Relaxed crystal structures

KErS2 (R-3m), relaxed in r2SCAN+rVV10:
{"group": "R-3m", "cell": {"a": 3.976, "c": 21.778}, "sites": [["K", "3a", 0, 0, 0], ["Er", "3b", 0, 0, 0.5], ["S", "6c", 0, 0, 0.2341]]}

PdPtS2 (P-4m2), relaxed in r2SCAN:
{"group": "P-4m2", "cell": {"a": 3.497, "c": 12.277}, "sites": [["Pt", "2g", 0, 0.5, 0.1244], ["Pd", "2g", 0, 0.5, 0.6258], ["S", "1a", 0, 0, 0], ["S", "1d", 0, 0, 0.5], ["S", "2e", 0, 0, 0.2483]]}

SrCaS2 (P4/nmm), relaxed in r2SCAN+rVV10:
{"group": "P4/nmm", "origin": 2, "cell": {"a": 4.149, "c": 11.676}, "sites": [["Sr", "2c", 0.25, 0.25, 0.1288], ["S", "2c", 0.25, 0.25, 0.3813], ["Ca", "2c", 0.25, 0.25, 0.6211], ["S", "2c", 0.25, 0.25, 0.8683]]}

BaSrS2 (P4/nmm), relaxed in r2SCAN+rVV10:
{"group": "P4/nmm", "origin": 2, "cell": {"a": 4.404, "c": 12.4}, "sites": [["Ba", "2c", 0.25, 0.25, 0.129], ["S", "2c", 0.25, 0.25, 0.3815], ["Sr", "2c", 0.25, 0.25, 0.6209], ["S", "2c", 0.25, 0.25, 0.867]]}

CaPbS2 (P4/nmm), relaxed in r2SCAN:
{"group": "P4/nmm", "origin": 2, "cell": {"a": 4.138, "c": 11.713}, "sites": [["Pb", "2c", 0.25, 0.25, 0.1303], ["S", "2c", 0.25, 0.25, 0.3799], ["Ca", "2c", 0.25, 0.25, 0.6223], ["S", "2c", 0.25, 0.25, 0.8623]]}

SrSnS2 (P41212), relaxed in r2SCAN+rVV10:
{"group": "P4_12_12", "cell": {"a": 4.23, "c": 46.807}, "sites": [["Sr", "8b", 0.4495, 0.9509, 0.0322], ["S", "8b", 0.9503, 0.4507, 0.0326], ["Sn", "8b", 0.9619, 0.4505, 0.0953], ["S", "8b", 0.3463, 0.9504, 0.0935]]}
